Relaxed crystal structures

Mg12Zn3TcTe16 (I-43m), relaxed in r2SCAN+rVV10:
{"group": "I-43m", "cell": {"a": 12.748}, "sites": [["Tc", "2a", 0, 0, 0], ["Zn", "6b", 0, 0.5, 0.5], ["Mg", "24g", 0.252, 0.252, -0.0002], ["Te", "8c", 0.1266, 0.1266, 0.1266], ["Te", "24g", 0.6201, 0.6201, 0.1215]]}

Mg12Zn3MoTe16 (I-42m), relaxed in r2SCAN+rVV10:
{"group": "I-42m", "cell": {"a": 12.896, "c": 12.43}, "sites": [["Mo", "2a", 0, 0, 0], ["Zn", "2b", 0, 0, 0.5], ["Zn", "4c", 0, 0.5, 0], ["Mg", "8i", 0.2595, 0.2595, -0.0024], ["Mg", "16j", 0.2507, 0.0003, 0.2446], ["Te", "8i", 0.1313, 0.1313, 0.1152], ["Te", "8i", 0.617, 0.617, 0.1273], ["Te", "16j", 0.6229, 0.1185, 0.6212]]}

CuMg12Zn2MoTe16 (I-42m), relaxed in r2SCAN+rVV10:
{"group": "I-42m", "cell": {"a": 12.594, "c": 12.947}, "sites": [["Mo", "2a", 0, 0, 0], ["Cu", "2b", 0, 0, 0.5], ["Zn", "4c", 0, 0.5, 0], ["Mg", "8i", 0.2481, 0.2481, 0.0014], ["Mg", "16j", 0.2517, -0.0057, 0.2595], ["Te", "8i", 0.1189, 0.1189, 0.1315], ["Te", "8i", 0.6211, 0.6211, 0.1144], ["Te", "16j", 0.6187, 0.1235, 0.6203]]}

CuMg12Zn3Te16 (I-43m), relaxed in r2SCAN+rVV10:
{"group": "I-43m", "cell": {"a": 12.68}, "sites": [["Cu", "2a", 0, 0, 0], ["Zn", "6b", 0, 0.5, 0.5], ["Mg", "24g", 0.249, 0.249, 0.001], ["Te", "8c", 0.1185, 0.1185, 0.1185], ["Te", "24g", 0.6211, 0.6211, 0.1213]]}

Mg12Zn2AlMoTe16 (I-42m), relaxed in r2SCAN+rVV10:
{"group": "I-42m", "cell": {"a": 12.762, "c": 12.773}, "sites": [["Mo", "2a", 0, 0, 0], ["Al", "2b", 0, 0, 0.5], ["Zn", "4c", 0, 0.5, 0], ["Mg", "8i", 0.2493, 0.2493, -0.0019], ["Mg", "16j", 0.2529, 0.0035, 0.2501], ["Te", "8i", 0.1293, 0.1293, 0.1291], ["Te", "8i", 0.6194, 0.6194, 0.12], ["Te", "16j", 0.6194, 0.1216, 0.62]]}

Mg12Zn3RhTe16 (I-43m), relaxed in r2SCAN+rVV10:
{"group": "I-43m", "cell": {"a": 12.708}, "sites": [["Rh", "2a", 0, 0, 0], ["Zn", "6b", 0, 0.5, 0.5], ["Mg", "24g", 0.2503, 0.2503, -0.0002], ["Te", "8c", 0.1214, 0.1214, 0.1214], ["Te", "24g", 0.6209, 0.6209, 0.121]]}

Mg12Zn3NbTe16 (I-42m), relaxed in r2SCAN+rVV10:
{"group": "I-42m", "cell": {"a": 12.667, "c": 12.935}, "sites": [["Nb", "2a", 0, 0, 0], ["Zn", "2b", 0, 0, 0.5], ["Zn", "4c", 0, 0.5, 0], ["Mg", "8i", 0.2475, 0.2475, 0.0004], ["Mg", "16j", 0.2528, -0.001, 0.2566], ["Te", "8i", 0.1243, 0.1243, 0.1338], ["Te", "8i", 0.6222, 0.6222, 0.1178], ["Te", "16j", 0.6183, 0.1233, 0.6198]]}

Mg12Zn3TcTe16 (I-43m), relaxed in r2SCANh:
{"group": "I-43m", "cell": {"a": 12.803}, "sites": [["Tc", "2a", 0, 0, 0], ["Zn", "6b", 0, 0.5, 0.5], ["Mg", "24g", 0.252, 0.252, -0.0002], ["Te", "8c", 0.1272, 0.1272, 0.1272], ["Te", "24g", 0.6202, 0.6202, 0.1216]]}

Mg12Zn3TcTe16 (I-43m), relaxed in r2SCAN:
{"group": "I-43m", "cell": {"a": 12.804}, "sites": [["Tc", "2a", 0, 0, 0], ["Zn", "6b", 0, 0.5, 0.5], ["Mg", "24g", 0.252, 0.252, -0.0001], ["Te", "8c", 0.1267, 0.1267, 0.1267], ["Te", "24g", 0.6202, 0.6202, 0.1216]]}

Mg12Zn3ReTe16 (I-43m), relaxed in r2SCAN+rVV10:
{"group": "I-43m", "cell": {"a": 12.735}, "sites": [["Re", "2a", 0, 0, 0], ["Zn", "6b", 0, 0.5, 0.5], ["Mg", "24g", 0.2513, 0.2513, -0.0005], ["Te", "8c", 0.1249, 0.1249, 0.1249], ["Te", "24g", 0.6205, 0.6205, 0.1212]]}

Mg12CdZn2TcTe16 (I-42m), relaxed in r2SCAN+rVV10:
{"group": "I-42m", "cell": {"a": 12.796, "c": 12.809}, "sites": [["Tc", "2a", 0, 0, 0], ["Cd", "2b", 0, 0, 0.5], ["Zn", "4c", 0, 0.5, 0], ["Mg", "8i", 0.2495, 0.2495, -0.0002], ["Mg", "16j", 0.2542, 0.0001, 0.25], ["Te", "8i", 0.1254, 0.1254, 0.1275], ["Te", "8i", 0.6272, 0.6272, 0.1284], ["Te", "16j", 0.6205, 0.1206, 0.6191]]}
